Relaxed point defects in Li2TeS3 (P21/c)

Each is one defect in a periodic cell, named by the atoms that it adds and removes. Nearby atoms may have rearranged, and its site needn't be the most stable one. Unless it was free, the lattice is the bulk crystal's, which may come from another functional.

Te in place of one Li atom (Li15S24Te9, charge +3), loosely relaxed in r2SCAN:
48
Lattice="-5.3913 0 7.7657 -5.4801 0 -8.0145 0 -11.5479 0" pbc="T T T"
Te -6.984 -4.675 -5.418
S -4.266 -8.659 -5.217
Li -7.016 -8.509 -5.179
S -3.892 -4.436 -5.231
Li -6.722 -0.93 -5.119
S -4.038 -0.777 -5.051
S -6.861 -10.705 -3.09
S -7.02 -6.965 -3.056
S -6.666 -2.838 -3.08
Li -4.158 -10.72 -2.871
Li -4.046 -3.12 -2.758
Te -3.842 -6.769 -2.563
Te -6.996 -0.978 -1.603
Te -1.57 -1.01 -1.478
Li -6.779 -8.947 -1.316
S -9.466 -4.923 -1.298
S -9.307 -1.145 -1.306
Li -6.622 -4.677 -1.196
S -3.878 -1.154 -1.199
Li -1.554 -8.973 -1.148
S -4.225 -8.62 -1.11
S -9.678 -8.442 -1.077
Li -1.365 -4.697 -1.1
S -3.997 -4.992 -1.023
Te -9.595 -6.76 0.764
S -6.563 -2.939 0.822
S -6.981 -10.357 0.895
Li -4.245 -6.981 0.889
S -6.848 -6.613 0.859
Li -9.482 -2.533 0.887
S -1.324 -6.574 1.02
S -1.297 -2.935 1.025
Li -3.981 -2.606 0.973
Te -9.266 -10.66 1.086
S -1.544 -10.365 1.103
Te -3.838 -10.604 1.342
Te -6.963 -4.684 2.342
Li -6.8 -8.495 2.734
Li -6.681 -0.964 2.777
S -4.021 -0.906 2.809
S -4.219 -8.778 2.866
S -3.83 -4.792 2.865
Li -4.133 -10.806 4.7
S -6.749 -10.711 4.841
S -6.645 -2.848 4.787
S -6.946 -7 4.913
Li -4.009 -2.949 4.867
Te -3.815 -6.676 5.08

Te in place of one Li atom (Li15S24Te9, charge +2, atomic moments summing to 0.6 μB), loosely relaxed in r2SCAN:
48
Lattice="-5.3913 0 7.7657 -5.4801 0 -8.0145 0 -11.5479 0" pbc="T T T"
S -4.06 -4.675 -5.463
Te -6.933 -4.657 -5.419
Li -6.987 -8.496 -5.21
S -4.31 -8.726 -5.08
Li -6.716 -0.933 -5.123
S -4.053 -0.806 -5.069
S -6.842 -10.739 -3.094
S -7.011 -7.012 -3.072
S -6.635 -2.858 -3.06
Li -4.178 -10.682 -2.895
Li -4.053 -3.05 -2.673
Te -3.861 -6.786 -2.58
Te -7.028 -0.997 -1.599
Li -6.816 -8.946 -1.35
S -9.333 -1.258 -1.393
Te -1.58 -0.974 -1.439
S -9.681 -8.62 -1.317
S -9.443 -4.99 -1.275
Li -1.468 -8.95 -1.204
S -4.237 -8.599 -1.101
S -4.008 -4.981 -1.066
Li -1.386 -4.688 -1.071
Li -6.6 -4.649 -1.132
S -3.888 -1.131 -1.123
Te -9.542 -6.57 0.825
Li -9.493 -2.565 0.839
S -6.999 -10.276 0.936
Li -4.176 -6.835 0.943
S -6.782 -6.57 0.937
S -6.603 -2.931 0.891
S -1.303 -6.525 1.026
S -1.255 -2.902 1.018
S -1.561 -10.348 1.054
Li -3.971 -2.673 1.087
Te -9.288 -10.585 1.158
Te -3.858 -10.594 1.324
Te -6.677 -4.704 2.442
Li -6.772 -8.47 2.748
S -3.936 -4.773 2.657
S -4.202 -8.738 2.819
Li -6.68 -0.986 2.799
S -4.015 -0.849 2.844
S -6.819 -10.731 4.808
Li -4.166 -10.668 4.764
Li -4.035 -3.022 4.767
S -6.701 -2.838 4.834
S -6.954 -6.98 4.927
Te -3.828 -6.856 5.121
